Relaxed crystal structures

AgNiO2 (C2/m), relaxed in r2SCAN:
{"group": "C2/m", "cell": {"a": 5.074, "b": 8.75, "c": 6.34, "beta": 105.22}, "sites": [["Ni", "2a", 0, 0, 0], ["Ni", "4g", 0, 0.3335, 0], ["Ag", "2d", 0.5, 0, 0.5], ["Ag", "4h", 0, 0.1682, 0.5], ["O", "4i", 0.3989, 0, 0.1593], ["O", "8j", 0.8806, 0.1732, 0.1597]]}

LiNi2O4 (Imma), relaxed in r2SCAN:
{"group": "Imma", "cell": {"a": 5.55, "b": 5.579, "c": 8.325}, "sites": [["Li", "4e", 0, 0.25, 0.638], ["Ni", "4a", 0, 0, 0], ["Ni", "4c", 0.25, 0.25, 0.25], ["O", "8h", 0, 0.0267, 0.2239], ["O", "8i", 0.2226, 0.25, 0.0016]]}

LiNiO2 (P2/c), relaxed in r2SCAN:
{"group": "P2/c", "cell": {"a": 4.963, "b": 5.78, "c": 4.923, "beta": 109.39}, "sites": [["Ni", "2e", 0, 0.1216, 0.25], ["Ni", "2e", 0, 0.6213, 0.25], ["Li", "2f", 0.5, 0.3697, 0.25], ["Li", "2f", 0.5, 0.8739, 0.25], ["O", "4g", 0.2301, 0.1459, 0.9778], ["O", "4g", 0.2175, 0.6117, 1.0008]]}

Ni2O3 (R-3), relaxed in r2SCAN:
{"group": "R-3", "cell": {"a": 4.831, "c": 13.276}, "sites": [["Ni", "6c", 0, 0, 0.3544], ["Ni", "6c", 0, 0, 0.1574], ["O", "18f", 0.3114, 0.013, 0.2461]]}

Mg5Ni2O8 (Immm), relaxed in r2SCAN:
{"group": "Immm", "cell": {"a": 5.878, "b": 5.883, "c": 8.316}, "sites": [["Ni", "2a", 0, 0, 0], ["Ni", "2b", 0.5, 0, 0], ["Mg", "2d", 0, 0.5, 0], ["Mg", "8k", 0.25, 0.25, 0.25], ["O", "4j", 0.5, 0, 0.2525], ["O", "4i", 0, 0, 0.2279], ["O", "8n", 0.2275, 0.2262, 0]]}

YNiTeO6 (P-31c), relaxed in r2SCAN:
{"group": "P-31c", "cell": {"a": 5.047, "c": 9.817}, "sites": [["Y", "2b", 0, 0, 0], ["Ni", "2c", "1/3", "2/3", 0.25], ["Te", "2d", "2/3", "1/3", 0.25], ["O", "12i", 0.0034, 0.3647, 0.6408]]}

Ni2O3(ClO4) (P-3), relaxed in r2SCAN:
{"group": "P-3", "cell": {"a": 4.792, "c": 13.773}, "sites": [["Ni", "1a", 0, 0, 0], ["Ni", "1b", 0, 0, 0.5], ["Ni", "2d", "1/3", "2/3", 0.4998], ["Cl", "2d", "1/3", "2/3", 0.1251], ["O", "2d", "1/3", "2/3", 0.2272], ["O", "6g", 0.0577, 0.3706, 0.0878], ["O", "6g", 0.3335, 0.0005, 0.4315]]}

Ca5Ni2O8 (Immm), relaxed in r2SCAN:
{"group": "Immm", "cell": {"a": 6.39, "b": 6.602, "c": 9.168}, "sites": [["Ni", "2a", 0, 0, 0], ["Ni", "2b", 0.5, 0, 0], ["Ca", "2d", 0, 0.5, 0], ["Ca", "8k", 0.25, 0.25, 0.25], ["O", "4j", 0.5, 0, 0.2464], ["O", "4i", 0, 0, 0.2112], ["O", "8n", 0.2227, 0.202, 0]]}

NaNi2O4 (R-3m), relaxed in r2SCAN:
{"group": "R-3m", "cell": {"a": 5.652, "c": 16.573}, "sites": [["Ni", "3a", 0, 0, 0], ["Ni", "9e", 0.5, 0, 0], ["Na", "6c", 0, 0, 0.1672], ["O", "6c", 0, 0, 0.3903], ["O", "18h", 0.8247, 0.1753, 0.0599]]}

Mg5Ni2O8 (Immm), relaxed in r2SCAN+U:
{"group": "Immm", "cell": {"a": 5.886, "b": 5.886, "c": 8.317}, "sites": [["Ni", "2a", 0, 0, 0], ["Ni", "2b", 0.5, 0, 0], ["Mg", "2d", 0, 0.5, 0], ["Mg", "8k", 0.25, 0.25, 0.25], ["O", "4j", 0.5, 0, 0.2523], ["O", "4i", 0, 0, 0.2278], ["O", "8n", 0.2268, 0.2269, 0]]}
